Relaxed surfaces of RbAu (Fm-3m)

Miller indices refer to the conventional cell with roughly a = 6.9 Å. A slab's termination, or an adsorbate's site, needn't be the most stable one. Unless it was free, the lattice is the bulk crystal's, which may come from another functional.

A (100) slab (5 Au and 5 Rb atoms), relaxed in r2SCAN+rVV10:
10
Lattice="4.8392 0 0 0 4.8392 0 0 0 29.5873" pbc="T T F"
Rb 0 0 7.943
Au 2.42 2.42 7.959
Au 0 0 11.366
Rb 2.42 2.42 11.368
Rb 0 0 14.794
Au 2.42 2.42 14.794
Au 0 0 18.221
Rb 2.42 2.42 18.219
Rb 0 0 21.644
Au 2.42 2.42 21.628

A (110) slab (12 Au and 12 Rb atoms), relaxed in r2SCAN+rVV10:
24
Lattice="6.8436 0 0 0 9.6784 0 0 0 30.4175" pbc="T T F"
Au 3.422 0 7.949
Rb 0 0 8.002
Rb 3.422 2.346 10.365
Au 0 2.382 10.382
Au 0 7.297 10.382
Rb 3.422 7.333 10.365
Rb 0 4.839 12.722
Au 3.422 4.839 12.709
Rb 0 0 12.829
Au 3.422 0 12.851
Au 0 2.482 15.209
Rb 3.422 2.473 15.209
Au 0 7.196 15.209
Rb 3.422 7.206 15.209
Rb 0 0 17.589
Au 3.422 0 17.567
Rb 0 4.839 17.695
Au 3.422 4.839 17.708
Au 0 2.382 20.036
Au 0 7.297 20.036
Rb 3.422 2.346 20.053
Rb 3.422 7.333 20.053
Rb 0 0 22.416
Au 3.422 0 22.468

A (210) slab (10 Au and 10 Rb atoms), relaxed in r2SCAN+rVV10:
20
Lattice="6.8436 0 0 -3.4218 7.6514 0 0 0 29.6726" pbc="T T F"
Au 3.422 0.082 7.893
Rb 0 0.157 7.914
Au 0 3.033 9.611
Rb 3.422 2.999 9.569
Rb 0 6.168 10.899
Au 3.422 6.158 10.89
Rb 0 1.491 12.628
Au 3.422 1.484 12.632
Au 0 4.648 13.979
Rb 3.422 4.629 13.985
Rb 0 7.613 15.687
Au 3.422 7.595 15.694
Rb 0 3.1 17.045
Au 3.422 3.107 17.041
Au 0 6.085 18.783
Rb 3.422 6.074 18.774
Au 0 1.558 20.062
Rb 3.422 1.592 20.103
Rb 0 4.434 21.759
Au 3.422 4.508 21.78

A (311) slab (16 Au and 16 Rb atoms), relaxed in r2SCAN+rVV10:
32
Lattice="8.3817 0 0 2.7939 9.2663 0 0 0 32.4075" pbc="T T F"
Au 8.543 5.319 8.115
Rb 3.074 6.539 8.936
Rb 1.429 2.404 8.993
Au 4.345 3.668 10.085
Au 5.395 8.668 10.068
Rb 6.956 5.638 11.005
Rb 5.564 0.725 11.058
Au 8.274 2.588 12.028
Au 9.898 7.116 11.996
Rb 2.824 4.142 13.072
Rb 4.133 8.947 13.178
Au 5.531 5.98 14.146
Au 4.239 1.199 14.154
Rb 8.434 7.509 15.14
Rb 6.94 3.028 15.151
Au 1.466 4.546 16.156
Au 8.313 0.087 16.251
Rb 2.839 1.605 17.256
Rb 4.139 6.391 17.267
Au 5.54 3.434 18.253
Au 7.041 7.92 18.262
Rb 8.44 4.953 19.229
Rb 6.955 0.491 19.336
Au 1.504 2.045 20.379
Au 2.675 6.783 20.412
Rb 4.214 3.908 21.349
Rb 5.617 8.262 21.403
Au 5.434 0.965 22.322
Au 7.178 5.231 22.34
Rb 8.35 2.229 23.414
Rb 9.498 7.36 23.471
Au 4.029 8.58 24.293
